Relaxed point defects in BaBi2O6 (Pnma)

Each is one defect in a periodic cell, named by the atoms that it adds and removes. Nearby atoms may have rearranged, and its site needn't be the most stable one. Unless it was free, the lattice is the bulk crystal's, which may come from another functional.

O in place of one Ba atom (Ba7Bi16O49, charge -1, atomic moments summing to 0.9 μB), loosely relaxed in r2SCAN:
72
Lattice="0 8.0437 -6.1502 0 8.0437 6.1502 11.3847 0 0" pbc="T T T"
Bi 1.596 8.046 -5.862
O 7.977 8.423 -5.353
O 11.113 8.341 -4.86
O 5.433 8.315 -4.38
O 7.223 6.023 -3.981
O 2.417 8.515 -3.98
O 3.994 6.024 -3.402
Bi 7.319 8.028 -3.358
Ba 11.042 6.113 -3.329
O 1.554 10.646 -3.26
Bi 4.023 4.001 -2.816
Bi 4.047 8.038 -2.793
O 7.347 10.045 -2.766
Bi 4.158 12.051 -2.648
O 9.03 4.423 -2.282
O 8.96 7.506 -2.194
O 9.018 12.573 -2.23
O 4.229 10.038 -2.144
O 5.918 4.283 -1.768
O 5.936 7.751 -1.759
O 6.035 12.341 -1.706
O 0.178 4.3 -1.425
O 0.254 7.78 -1.309
O 0.269 12.309 -1.293
O 9.786 2.01 -0.927
O 3.336 7.563 -0.851
O 9.579 10.046 -0.948
O 3.355 4.378 -0.819
O 3.375 12.506 -0.754
O 1.753 2.014 -0.379
Bi 9.68 4.022 -0.31
Bi 9.755 8.073 -0.313
Bi 9.757 12.022 -0.313
Ba 5.942 1.99 -0.226
Ba 6.096 10.013 -0.191
O 2.068 10.045 -0.063
Bi 1.516 4.022 0.135
Ba 5.324 5.996 0.228
O 9.684 6.041 0.315
Bi 1.62 8.04 0.253
Bi 1.609 12.045 0.298
Ba 5.362 14.095 0.255
O 9.678 14.052 0.312
O 7.93 3.628 0.773
O 8.017 11.661 0.843
O 1.593 5.981 0.882
O 8.027 8.424 0.866
O 1.562 14.07 0.902
O 11.085 3.758 1.234
O 11.118 8.325 1.299
O 11.096 11.74 1.311
O 5.4 11.777 1.742
O 5.402 3.724 1.811
O 5.396 8.26 1.758
O 7.192 6.004 2.176
O 2.235 8.299 2.309
O 2.226 11.736 2.338
O 2.225 3.599 2.359
Bi 7.362 4.006 2.786
O 3.924 5.96 2.779
Bi 7.316 8.011 2.809
Bi 7.296 12.06 2.787
Ba 11.094 5.968 2.855
Ba 0.281 10.018 3.275
Bi 4.017 8.014 3.35
O 7.328 10.038 3.403
O 9.071 7.635 3.884
O 4.123 10.032 3.921
O 5.925 7.74 4.388
O 0.254 7.758 4.815
O 3.361 7.654 5.339
Bi 9.745 8.042 5.874

O in place of one Ba atom (Ba7Bi16O49, charge +3, atomic moments summing to 2.6 μB), loosely relaxed in r2SCAN:
72
Lattice="0 8.0437 -6.1502 0 8.0437 6.1502 11.3847 0 0" pbc="T T T"
Bi 1.619 8.05 -5.929
O 7.978 8.454 -5.309
O 11.166 8.302 -4.879
O 5.464 8.436 -4.328
O 7.153 6.04 -3.887
O 2.365 7.666 -3.914
O 4.116 6.075 -3.443
Ba 11.213 6.1 -3.341
Bi 7.367 8.049 -3.313
Bi 3.957 3.951 -2.804
Bi 4.072 8.144 -2.784
O 1.339 10.969 -2.843
Bi 4.239 12.108 -2.681
O 7.594 10.079 -2.558
O 9.08 4.405 -2.324
O 9.159 12.626 -2.291
O 9.005 7.426 -2.201
O 3.88 10.124 -2.156
O 0.689 11.477 -1.818
O 5.828 4.289 -1.745
O 5.931 7.83 -1.747
O 6.132 12.333 -1.734
O 0.227 4.189 -1.419
O 0.244 7.93 -1.341
O 9.479 10.079 -1.113
O 9.787 2.034 -0.99
O 3.309 4.432 -0.862
O 3.381 7.655 -0.847
O 3.59 12.446 -0.699
Ba 5.791 1.989 -0.252
Bi 9.71 4.007 -0.319
Bi 9.714 8.004 -0.317
Bi 9.447 12.113 -0.298
Ba 5.855 10.043 -0.124
Bi 1.532 3.965 0.17
Ba 5.345 6.007 0.221
Bi 1.613 7.986 0.236
O 1.128 13.963 0.231
Ba 5.551 14.139 0.213
O 2.265 2.021 0.308
O 9.762 6.003 0.332
Bi 1.798 12.024 0.289
O 9.569 14.095 0.314
O 2.18 10.026 0.509
O 7.957 3.568 0.776
O 1.603 5.935 0.83
O 8.014 8.502 0.832
O 11.114 11.627 0.828
O 7.828 11.67 0.851
O 11.115 3.706 1.248
O 11.08 8.302 1.263
O 5.47 3.65 1.834
O 5.377 8.27 1.755
O 5.337 11.821 1.793
O 7.264 6.027 2.135
O 2.143 8.084 2.334
O 2.108 12.169 2.368
O 2.071 3.958 2.667
O 4.01 5.952 2.71
Bi 7.437 4.043 2.753
Bi 7.319 8.034 2.797
Ba 11.225 6.046 2.879
Bi 7.265 12.084 2.878
Ba 0.286 10.086 3.101
Bi 3.993 7.996 3.316
O 7.206 10.058 3.416
O 9.056 7.635 3.901
O 3.741 10.007 3.89
O 5.894 7.772 4.35
O 0.267 8.002 4.757
O 3.392 7.607 5.338
Bi 9.744 8.115 5.86

O in place of one Bi atom (Ba8Bi15O49, charge +1, atomic moments summing to 1.7 μB), loosely relaxed in r2SCAN:
72
Lattice="0 8.0437 -6.1502 0 8.0437 6.1502 11.3847 0 0" pbc="T T T"
Bi 1.621 8.042 -5.883
O 7.995 8.41 -5.364
O 11.105 8.291 -4.855
O 5.452 8.296 -4.47
O 7.268 6.047 -3.954
O 2.193 8.449 -3.838
O 3.879 6.042 -3.43
Bi 7.307 8.045 -3.375
Ba 11.09 6.002 -3.296
Bi 4.05 8.082 -2.971
Ba 0.097 10.038 -2.92
Bi 4.094 4.002 -2.815
Bi 4.09 12.052 -2.841
O 7.543 10.024 -2.746
O 4.429 10.043 -2.371
O 9.083 7.625 -2.291
O 9.168 12.405 -2.295
O 9.089 4.463 -2.229
O 5.967 4.359 -1.751
O 5.82 7.751 -1.768
O 6.019 12.306 -1.788
O 0.275 4.29 -1.307
O 0.321 12.245 -1.336
O 0.248 7.719 -1.087
O 3.298 4.504 -0.957
O 9.868 1.993 -0.913
O 9.892 9.992 -0.79
O 3.49 12.333 -0.799
O 1.936 9.924 -0.695
O 2.951 9.128 -0.545
O 1.754 1.996 -0.376
Bi 9.783 3.991 -0.274
Bi 9.52 7.993 -0.29
Bi 9.766 12.048 -0.278
Ba 6.049 2.038 -0.246
Ba 5.96 10.084 -0.189
O 0.828 7.741 0.185
Ba 5.465 14.051 0.18
Bi 1.668 3.962 0.276
Ba 5.128 6.073 0.293
Bi 1.699 12.153 0.262
O 9.702 14.049 0.335
O 9.743 6.031 0.376
O 8.071 3.565 0.834
O 7.884 8.476 0.829
O 8.039 11.655 0.845
O 1.527 14.09 0.905
O 1.953 5.897 0.961
O 11.244 8.283 1.08
O 11.151 3.765 1.316
O 11.197 11.752 1.279
O 5.482 3.776 1.719
O 5.344 8.325 1.81
O 5.484 11.823 1.768
O 7.22 6.038 2.118
O 2.438 11.514 2.124
O 2.34 3.488 2.288
O 2.09 8.172 2.723
Bi 7.379 4.041 2.774
O 4.063 6.005 2.846
Ba 0.004 6.076 2.808
Bi 7.243 8.014 2.832
Bi 7.359 12.075 2.834
Ba 0.38 10.022 3.264
Bi 3.941 8.066 3.434
O 7.431 10.045 3.411
O 9.054 7.599 3.844
O 4.179 10.089 4.002
O 5.887 7.782 4.419
O 0.23 7.75 4.849
O 3.445 7.656 5.519
Bi 9.726 8.023 5.833

O in place of one Bi atom (Ba8Bi15O49, charge +3), loosely relaxed in r2SCAN:
72
Lattice="0 8.0437 -6.1502 0 8.0437 6.1502 11.3847 0 0" pbc="T T T"
Bi 1.603 8.007 -5.874
O 7.957 8.4 -5.391
O 11.091 8.261 -4.848
O 5.394 8.225 -4.459
O 7.246 6.023 -3.954
O 2.225 8.533 -3.897
Bi 7.27 8.035 -3.397
O 3.72 6.038 -3.315
Ba 11.081 5.995 -3.294
Bi 4.008 8.096 -2.9
Ba 0.075 10.028 -2.929
Bi 4.045 4.02 -2.789
O 7.597 10.005 -2.77
Bi 4.131 12.076 -2.849
O 4.53 10.086 -2.531
O 9.091 4.436 -2.254
O 9.05 7.593 -2.303
O 9.161 12.347 -2.247
O 5.829 7.777 -1.771
O 6.039 12.317 -1.775
O 5.915 4.302 -1.738
O 0.324 4.317 -1.277
O 0.307 12.2 -1.324
O 0.233 7.728 -1.022
O 9.943 2 -0.896
O 3.341 4.536 -0.774
O 2.041 9.806 -0.805
O 9.915 9.967 -0.774
O 3.495 12.293 -0.819
O 3.08 9.004 -0.737
O 1.727 1.967 -0.312
Bi 9.759 3.992 -0.301
Bi 9.453 7.997 -0.315
Ba 5.968 2.023 -0.218
Ba 5.9 10.105 -0.205
Bi 9.754 12.016 -0.227
O 0.802 8.211 0.142
Bi 1.7 12.146 0.234
Ba 5.439 14.036 0.189
Bi 1.674 3.913 0.312
O 9.77 6.047 0.325
Ba 5.442 6.074 0.259
O 9.746 14.037 0.312
O 8.042 3.611 0.803
O 7.809 8.436 0.809
O 8.025 11.604 0.867
O 1.58 14.07 0.936
O 11.201 8.333 1.122
O 2.102 6.746 1.235
O 11.15 3.817 1.311
O 11.222 11.722 1.297
O 5.519 3.809 1.71
O 5.366 8.356 1.799
O 5.437 11.813 1.8
O 2.454 11.452 2.068
O 7.427 6.045 2.176
O 2.26 3.772 2.341
O 2.018 7.354 2.431
Bi 7.389 4.012 2.796
O 4.343 6.014 2.804
Bi 7.328 12.061 2.832
Ba 11.019 6.003 2.879
Bi 7.285 8.032 2.862
Ba 0.436 10.021 3.313
Bi 4.044 8.003 3.405
O 7.365 10.047 3.457
O 9.1 7.678 3.855
O 3.857 10.039 3.988
O 5.915 7.803 4.435
O 0.255 7.747 4.83
O 3.329 7.529 5.346
Bi 9.721 8.032 5.856

O in place of one Bi atom (Ba8Bi15O49, charge -1, atomic moments summing to 1.7 μB), loosely relaxed in r2SCAN:
72
Lattice="0 8.0437 -6.1502 0 8.0437 6.1502 11.3847 0 0" pbc="T T T"
Bi 1.616 8.009 -5.915
O 8.064 8.537 -5.205
O 11.133 8.355 -4.837
O 5.493 8.358 -4.4
O 2.289 8.53 -3.974
O 7.327 6.083 -3.913
O 4.047 6.038 -3.479
Ba 11.059 6.061 -3.279
Bi 7.346 8.065 -3.255
Bi 4.029 8.071 -2.938
Bi 4.097 4.011 -2.846
Ba 0.275 10.104 -2.813
Bi 4.091 12.025 -2.764
O 7.339 10.067 -2.678
O 9.153 12.446 -2.33
O 9.091 4.473 -2.229
O 9.133 7.684 -2.128
O 4.052 10.003 -2.088
O 5.987 4.341 -1.764
O 5.822 7.765 -1.737
O 6.01 12.314 -1.749
O 0.321 4.301 -1.323
O 0.518 7.781 -1.26
O 0.247 12.473 -1.343
O 2.76 7.262 -1.22
O 9.85 2.031 -0.934
O 3.393 4.382 -0.91
O 9.76 10.099 -0.891
O 3.453 12.49 -0.794
O 1.789 1.945 -0.455
O 1.719 7.915 -0.544
Ba 6.077 2.025 -0.255
Bi 9.804 4.031 -0.275
O 1.409 10.169 -0.304
Bi 9.766 12.138 -0.296
Ba 5.979 10.08 -0.184
Bi 9.67 8.141 -0.105
Bi 1.703 3.875 0.22
Bi 1.654 12.112 0.242
Ba 5.497 14.101 0.194
Ba 5.129 6.061 0.297
O 9.943 6.057 0.28
O 9.634 14.119 0.39
O 7.753 8.323 0.695
O 8.081 3.605 0.842
O 8.023 11.713 0.818
O 1.543 14.078 0.927
O 2.15 5.784 1.042
O 11.209 3.748 1.296
O 11.114 11.893 1.308
O 10.513 8.411 1.674
O 5.501 11.837 1.743
O 5.455 3.699 1.773
O 5.311 8.311 1.776
O 7.204 6.023 2.106
O 2.396 11.632 2.191
O 2.367 3.539 2.262
Ba 11.382 6.185 2.741
O 2.101 8.138 2.698
Bi 7.366 4.051 2.795
Bi 7.258 8.026 2.763
Bi 7.372 12.087 2.815
O 4.069 5.972 2.855
Ba 0.4 10.045 3.155
Bi 3.954 8.048 3.416
O 7.481 10.049 3.355
O 4.273 10.078 3.92
O 8.811 7.454 4.074
O 5.896 7.795 4.372
O 0.185 7.773 4.844
O 3.461 7.671 5.494
Bi 9.714 8.076 5.884

O in place of one Bi atom (Ba8Bi15O49, charge -3), loosely relaxed in r2SCAN:
72
Lattice="0 8.0437 -6.1502 0 8.0437 6.1502 11.3847 0 0" pbc="T T T"
Bi 1.636 8.01 -5.916
O 8.007 8.504 -5.284
O 11.145 8.384 -4.842
O 5.431 8.339 -4.391
O 7.188 6.038 -3.964
O 2.284 8.478 -3.927
O 3.975 6.021 -3.485
Ba 11.019 6.1 -3.254
Bi 7.293 8.043 -3.317
Bi 4.088 3.998 -2.853
Bi 4.01 8.016 -2.853
Bi 4.092 12.061 -2.787
Ba 0.412 10.078 -2.68
O 7.341 10.059 -2.715
O 9.14 12.491 -2.331
O 9.059 4.463 -2.241
O 8.926 7.63 -2.175
O 4.042 10.026 -2.173
O 6.003 4.292 -1.799
O 6.005 12.301 -1.753
O 5.824 7.765 -1.749
O 0.296 4.289 -1.354
O 11.364 7.856 -1.402
O 0.231 12.51 -1.338
O 9.873 2.028 -0.943
O 3.441 4.442 -0.904
O 9.767 10.143 -0.876
O 3.398 12.618 -0.876
O 3.358 7.524 -0.708
O 1.827 1.969 -0.405
Ba 6.033 1.993 -0.268
Bi 9.794 4.027 -0.275
O 2.044 7.156 -0.255
Bi 9.766 12.138 -0.302
Bi 9.767 8.115 -0.185
Ba 5.946 10.036 -0.22
O 1.684 10.168 -0.245
Bi 1.702 3.945 0.195
Ba 5.455 6.012 0.25
Bi 1.642 12.083 0.24
Ba 5.463 14.09 0.17
O 9.807 5.997 0.355
O 9.588 14.123 0.404
O 7.781 8.274 0.632
O 2.126 6.149 0.697
O 8.036 3.586 0.811
O 7.996 11.686 0.782
O 1.518 14.076 0.909
O 11.215 3.73 1.293
O 11.091 11.887 1.312
O 10.414 8.387 1.709
O 5.462 11.799 1.718
O 5.464 3.683 1.764
O 5.378 8.314 1.765
O 7.289 6.003 2.15
O 2.319 3.779 2.26
O 2.345 11.691 2.255
Ba 11.336 6.153 2.713
Bi 7.341 8.03 2.725
Bi 7.38 4.016 2.799
O 4.244 5.993 2.773
O 2.105 8.061 2.797
Bi 7.369 12.076 2.762
Ba 0.405 10.016 3.112
O 7.483 10.047 3.342
Bi 4.006 8.016 3.387
O 4.241 10.06 3.909
O 8.867 7.464 4.065
O 5.955 7.794 4.349
O 0.195 7.766 4.847
O 3.504 7.714 5.502
Bi 9.723 8.08 5.89

O in place of one Bi atom (Ba8Bi15O49, charge +2, atomic moments summing to 2.5 μB), loosely relaxed in r2SCAN:
72
Lattice="0 8.0437 -6.1502 0 8.0437 6.1502 11.3847 0 0" pbc="T T T"
Bi 1.617 8.021 -5.887
O 8 8.42 -5.379
O 11.108 8.28 -4.858
O 5.451 8.288 -4.497
O 7.295 6.043 -3.965
O 2.181 8.416 -3.833
O 3.873 6.028 -3.42
Bi 7.306 8.047 -3.401
Ba 11.12 6.005 -3.314
Bi 4.056 8.068 -2.996
Ba 0.067 10.036 -2.943
Bi 4.096 12.04 -2.86
Bi 4.107 3.986 -2.819
O 7.549 10.016 -2.742
O 4.41 10.029 -2.388
O 9.11 7.634 -2.321
O 9.182 12.378 -2.298
O 9.122 4.464 -2.229
O 5.983 4.358 -1.754
O 5.831 7.751 -1.794
O 6.004 12.329 -1.802
O 0.325 4.356 -1.258
O 0.318 12.225 -1.342
O 0.285 7.693 -0.971
O 9.906 2.015 -0.878
O 3.317 4.495 -0.948
O 9.948 9.959 -0.752
O 3.505 12.303 -0.813
O 1.905 9.905 -0.666
O 2.955 9.157 -0.521
O 1.757 1.972 -0.388
Ba 6.062 2.036 -0.254
Bi 9.808 4.017 -0.267
Bi 9.404 8.008 -0.311
Bi 9.769 12.056 -0.271
Ba 5.891 10.104 -0.193
Bi 1.712 12.128 0.25
Ba 5.453 14.039 0.19
Bi 1.727 3.923 0.295
Ba 5.167 6.069 0.267
O 0.773 7.903 0.262
O 9.715 14.054 0.329
O 9.77 6.088 0.381
O 8.102 3.591 0.842
O 7.777 8.458 0.803
O 8.052 11.625 0.847
O 1.535 14.068 0.887
O 2.14 5.925 0.966
O 11.169 8.301 1.123
O 11.197 3.821 1.321
O 11.202 11.752 1.276
O 5.494 3.783 1.707
O 5.319 8.306 1.809
O 5.505 11.818 1.773
O 7.184 6.039 2.137
O 2.448 11.513 2.124
O 2.344 3.424 2.273
O 2.072 8.236 2.683
Bi 7.381 4.039 2.78
O 3.763 5.971 2.772
Bi 7.219 8.01 2.849
Bi 7.377 12.07 2.835
Ba 0.069 6.077 2.855
Ba 0.377 10.061 3.299
Bi 3.912 8.075 3.414
O 7.45 10.034 3.421
O 9.046 7.604 3.838
O 4.188 10.082 4.01
O 5.84 7.741 4.406
O 0.229 7.76 4.841
O 3.421 7.621 5.486
Bi 9.732 8.028 5.823

O in place of one Bi atom (Ba8Bi15O49, charge +4, atomic moments summing to 2.6 μB), loosely relaxed in r2SCAN:
72
Lattice="0 8.0437 -6.1502 0 8.0437 6.1502 11.3847 0 0" pbc="T T T"
Bi 1.6 7.951 -5.884
O 8.009 8.41 -5.388
O 11.106 8.249 -4.87
O 5.418 8.248 -4.52
O 7.249 6.026 -3.964
O 2.234 8.57 -3.944
Bi 7.274 8.042 -3.427
O 3.693 6.04 -3.338
Ba 11.055 5.98 -3.319
Bi 4.03 8.086 -2.998
Ba 0.011 10.024 -2.955
Bi 4.116 12.095 -2.856
Bi 4.041 4.033 -2.776
O 7.534 10.003 -2.763
O 4.347 10.077 -2.466
O 9.069 7.622 -2.358
O 9.188 12.314 -2.271
O 9.069 4.451 -2.248
O 5.806 7.778 -1.814
O 6.027 12.277 -1.77
O 5.915 4.347 -1.744
O 0.315 4.289 -1.323
O 0.304 12.174 -1.315
O 0.196 7.726 -1.038
O 9.932 1.986 -0.885
O 3.295 4.589 -0.776
O 2.002 9.84 -0.806
O 3.468 12.287 -0.824
O 9.924 9.925 -0.745
O 2.965 9.002 -0.627
O 1.723 1.876 -0.456
Bi 9.347 7.975 -0.353
Bi 9.761 3.985 -0.315
Ba 6.087 2.068 -0.2
Ba 5.842 10.102 -0.21
Bi 9.744 11.999 -0.237
Bi 1.668 3.78 0.21
O 0.703 7.966 0.179
Ba 5.468 14.007 0.166
O 9.778 6.048 0.291
Ba 5.385 6.107 0.301
Bi 1.691 12.118 0.265
O 9.706 14.022 0.3
O 8.089 3.608 0.847
O 7.716 8.4 0.768
O 8.006 11.597 0.844
O 1.57 14.038 0.959
O 11.102 8.221 1.106
O 11.186 3.796 1.265
O 11.191 11.715 1.299
O 2.378 6.882 1.486
O 5.506 3.822 1.719
O 5.428 11.807 1.81
O 5.381 8.381 1.87
O 2.433 11.426 2.128
O 2.262 3.921 2.221
O 7.405 6.048 2.182
O 2.15 7.756 2.417
Bi 7.382 4.02 2.81
Bi 7.322 12.064 2.817
Ba 11.1 5.947 2.872
O 4.357 6.066 2.937
Bi 7.323 8.034 2.866
Ba 0.297 9.982 3.262
O 7.462 10.056 3.441
Bi 4.142 8.076 3.54
O 9.175 7.696 3.793
O 4.002 10.097 4.1
O 6.027 7.829 4.502
O 0.271 7.685 4.81
O 3.372 7.508 5.418
Bi 9.741 8.002 5.834

O in place of one Bi atom (Ba8Bi15O49, charge -2, atomic moments summing to 0.8 μB), loosely relaxed in r2SCAN:
72
Lattice="0 8.0437 -6.1502 0 8.0437 6.1502 11.3847 0 0" pbc="T T T"
Bi 1.633 8.017 -5.909
O 8.026 8.511 -5.253
O 11.139 8.373 -4.833
O 5.441 8.335 -4.387
O 7.22 6.051 -3.948
O 2.275 8.48 -3.919
O 3.967 6.015 -3.492
Ba 11.021 6.072 -3.275
Bi 7.302 8.048 -3.299
Bi 4.097 3.995 -2.859
Bi 4.01 8.013 -2.865
Ba 0.372 10.122 -2.774
Bi 4.097 12.051 -2.797
O 7.35 10.053 -2.689
O 9.079 4.448 -2.256
O 9.157 12.47 -2.338
O 4.038 10.021 -2.175
O 8.942 7.587 -2.131
O 6.003 4.299 -1.794
O 6.005 12.301 -1.754
O 5.826 7.764 -1.748
O 0.298 4.292 -1.364
O 11.371 7.891 -1.408
O 0.247 12.49 -1.338
O 9.87 2.029 -0.924
O 3.426 4.467 -0.925
O 9.795 10.132 -0.886
O 3.418 12.54 -0.843
O 3.331 7.54 -0.723
O 1.826 1.976 -0.396
Ba 6.045 1.998 -0.264
Bi 9.791 4.034 -0.282
O 2.019 7.192 -0.268
O 1.733 10.145 -0.344
Bi 9.761 12.131 -0.308
Bi 9.71 8.128 -0.155
Ba 5.918 10.042 -0.211
Bi 1.707 3.957 0.183
Bi 1.643 12.103 0.237
Ba 5.471 14.085 0.179
Ba 5.437 6.019 0.258
O 9.825 6.019 0.334
O 9.608 14.11 0.403
O 2.084 6.175 0.67
O 7.748 8.287 0.655
O 8.051 3.59 0.824
O 8.007 11.682 0.79
O 1.52 14.08 0.915
O 11.22 3.766 1.277
O 11.124 11.842 1.288
O 10.441 8.402 1.694
O 5.478 11.805 1.72
O 5.473 3.682 1.763
O 5.36 8.312 1.78
O 2.32 3.782 2.246
O 7.291 6.008 2.157
O 2.374 11.637 2.2
Ba 11.347 6.169 2.716
Bi 7.314 8.031 2.749
Bi 7.381 4.018 2.802
O 4.206 5.988 2.787
O 2.093 8.077 2.8
Bi 7.371 12.075 2.773
Ba 0.397 10.015 3.158
Bi 3.99 8.02 3.399
O 7.485 10.046 3.353
O 4.234 10.066 3.922
O 8.857 7.462 4.075
O 5.935 7.792 4.366
O 0.192 7.766 4.857
O 3.488 7.691 5.505
Bi 9.722 8.076 5.894

Ba in place of one O atom (Ba9Bi16O47, charge +2), loosely relaxed in r2SCAN:
72
Lattice="0 8.0437 -6.1502 0 8.0437 6.1502 11.3847 0 0" pbc="T T T"
Bi 1.832 8.017 -6.04
O 8.106 8.433 -5.202
O 5.375 8.28 -4.453
O 7.27 5.968 -4.011
O 2.158 8.368 -3.996
Ba 9.805 9.961 -3.776
O 4.021 5.992 -3.497
Ba 11.112 6.03 -3.266
Bi 7.195 7.926 -3.329
Bi 3.986 7.982 -2.892
O 7.373 10.048 -2.853
Bi 4.076 12.133 -2.87
Bi 4.08 3.986 -2.813
O 9.123 4.336 -2.353
O 9.068 7.697 -2.338
Ba 1.312 10.143 -2.296
O 3.988 10.052 -2.347
O 9.106 12.373 -2.348
O 6 4.267 -1.808
O 5.84 7.75 -1.775
O 5.933 12.364 -1.791
O 0.277 4.299 -1.375
O 0.31 7.825 -1.312
O 0.312 12.347 -1.247
O 10.081 10.056 -1.017
O 3.268 7.7 -0.915
O 3.312 12.427 -0.877
O 3.437 4.38 -0.844
O 9.948 1.947 -0.517
O 1.643 1.985 -0.368
Bi 9.766 4.093 -0.352
Bi 9.772 8.078 -0.334
Ba 5.831 10.067 -0.332
Bi 9.76 12.017 -0.309
Ba 6.059 2.001 -0.239
Bi 1.671 4.023 0.192
Ba 5.276 6.041 0.154
O 2.073 10.066 0.155
Ba 5.45 14.017 0.178
O 9.711 6.073 0.282
O 9.608 14.05 0.276
Bi 1.641 8.007 0.396
Bi 1.655 12.134 0.423
O 7.961 8.505 0.619
O 7.97 11.622 0.712
O 8.167 3.529 0.932
O 1.648 6.004 0.867
O 1.464 14.156 0.886
O 11.195 3.803 1.261
O 11.095 8.315 1.306
O 11.091 11.805 1.333
O 5.448 3.763 1.708
O 5.39 8.373 1.656
O 5.414 11.719 1.73
O 7.23 6.061 2.015
O 2.379 3.694 2.144
O 2.195 8.261 2.466
O 2.194 11.84 2.454
Bi 7.315 8.069 2.595
O 4.069 6.073 2.684
Bi 7.343 12.001 2.726
Bi 7.273 4.126 2.769
Ba 11.238 5.992 2.84
Bi 4.105 8.067 3.3
Ba 0.203 10.037 3.311
O 7.558 10.011 3.37
O 9.147 7.646 3.545
O 4.144 10.031 3.981
O 6.057 7.765 4.275
O 0.195 7.754 4.981
O 3.564 7.586 5.304
Bi 9.508 7.911 5.563

Ba in place of one O atom (Ba9Bi16O47, charge +4), loosely relaxed in r2SCAN:
72
Lattice="0 8.0437 -6.1502 0 8.0437 6.1502 11.3847 0 0" pbc="T T T"
Bi 1.832 8.021 -6.039
O 8.109 8.47 -5.226
O 5.386 8.275 -4.455
O 7.307 5.971 -4.033
O 2.172 8.413 -4.016
Ba 9.809 9.956 -3.73
O 4.078 6 -3.49
Bi 7.192 7.915 -3.326
Ba 11.123 6.031 -3.247
Bi 3.984 7.988 -2.901
O 7.368 10.038 -2.88
Bi 4.077 12.126 -2.888
Bi 4.07 3.986 -2.828
O 9.101 4.35 -2.309
O 9.048 7.692 -2.327
O 3.982 10.05 -2.337
Ba 1.309 10.152 -2.298
O 9.088 12.374 -2.333
O 5.983 4.263 -1.807
O 5.831 7.766 -1.778
O 5.926 12.352 -1.8
O 0.252 4.267 -1.373
O 0.285 7.842 -1.319
O 0.291 12.368 -1.247
O 3.222 7.659 -0.961
O 10.069 10.066 -0.988
O 3.412 4.373 -0.861
O 3.285 12.435 -0.908
O 10.047 1.894 -0.477
O 1.67 1.973 -0.403
Bi 9.76 4.089 -0.334
Bi 9.759 8.08 -0.322
Ba 5.846 10.07 -0.327
Bi 9.757 12.031 -0.298
Ba 6.017 2.003 -0.241
Ba 5.256 6.045 0.142
O 2.082 10.067 0.146
Bi 1.659 4.018 0.185
Ba 5.424 14.016 0.167
O 9.762 6.067 0.284
O 9.663 14.1 0.324
Bi 1.62 8.007 0.375
Bi 1.645 12.139 0.41
O 7.967 8.52 0.651
O 7.974 11.659 0.72
O 8.176 3.502 0.924
O 1.679 6.003 0.871
O 1.56 14.165 0.927
O 11.189 3.796 1.267
O 11.086 8.312 1.308
O 11.087 11.829 1.336
O 5.457 3.77 1.697
O 5.386 8.372 1.651
O 5.424 11.722 1.729
O 7.282 6.068 1.989
O 2.399 3.652 2.109
O 2.184 8.254 2.437
O 2.188 11.85 2.43
Bi 7.295 8.071 2.611
O 4.098 6.064 2.678
Bi 7.331 12.006 2.744
Bi 7.266 4.139 2.76
Ba 11.22 6.002 2.833
Bi 4.088 8.067 3.279
Ba 0.217 10.028 3.295
O 7.62 10.011 3.372
O 9.097 7.585 3.633
O 4.125 10.031 3.957
O 6.031 7.772 4.274
O 0.168 7.729 5.022
O 3.527 7.57 5.27
Bi 9.5 7.915 5.6

Ba in place of one O atom (Ba9Bi16O47, charge +3, atomic moments summing to 0.8 μB), loosely relaxed in r2SCAN:
72
Lattice="0 8.0437 -6.1502 0 8.0437 6.1502 11.3847 0 0" pbc="T T T"
Bi 1.837 8.017 -6.037
O 8.107 8.453 -5.214
O 5.382 8.277 -4.45
O 7.287 5.97 -4.016
O 2.169 8.387 -4.004
Ba 9.801 9.958 -3.758
O 4.037 5.997 -3.497
Ba 11.114 6.029 -3.256
Bi 7.197 7.922 -3.326
Bi 3.986 7.984 -2.893
O 7.37 10.043 -2.864
Bi 4.079 12.129 -2.876
Bi 4.076 3.987 -2.82
O 9.118 4.333 -2.335
O 9.061 7.695 -2.332
Ba 1.312 10.147 -2.301
O 3.985 10.05 -2.341
O 9.097 12.371 -2.342
O 5.99 4.269 -1.808
O 5.837 7.755 -1.776
O 5.931 12.357 -1.794
O 0.266 4.283 -1.372
O 0.301 7.83 -1.315
O 0.303 12.356 -1.248
O 10.079 10.059 -1.004
O 3.424 4.379 -0.853
O 3.257 7.681 -0.93
O 3.304 12.434 -0.888
O 10 1.924 -0.499
O 1.647 1.978 -0.377
Bi 9.762 4.091 -0.344
Bi 9.767 8.077 -0.329
Ba 5.835 10.068 -0.326
Bi 9.759 12.021 -0.305
Ba 6.033 2.003 -0.24
O 2.08 10.066 0.142
Bi 1.668 4.021 0.19
Ba 5.272 6.041 0.152
Ba 5.445 14.018 0.173
O 9.724 6.069 0.285
O 9.616 14.071 0.29
Bi 1.635 8.008 0.385
Bi 1.651 12.133 0.413
O 7.968 8.515 0.636
O 7.975 11.635 0.721
O 8.17 3.517 0.926
O 1.654 6.005 0.865
O 1.499 14.158 0.9
O 11.193 3.8 1.263
O 11.095 8.313 1.304
O 11.092 11.818 1.332
O 5.452 3.765 1.704
O 5.39 8.371 1.654
O 5.42 11.724 1.73
O 7.252 6.065 2.01
O 2.389 3.68 2.13
O 2.195 8.262 2.447
O 2.195 11.84 2.436
Bi 7.308 8.072 2.602
O 4.07 6.068 2.682
Bi 7.338 12.002 2.737
Bi 7.269 4.131 2.764
Ba 11.23 5.997 2.835
Bi 4.1 8.067 3.29
Ba 0.212 10.031 3.3
O 7.567 10.012 3.379
O 9.137 7.638 3.576
O 4.13 10.031 3.969
O 6.048 7.765 4.274
O 0.18 7.744 5.006
O 3.553 7.583 5.291
Bi 9.5 7.914 5.578
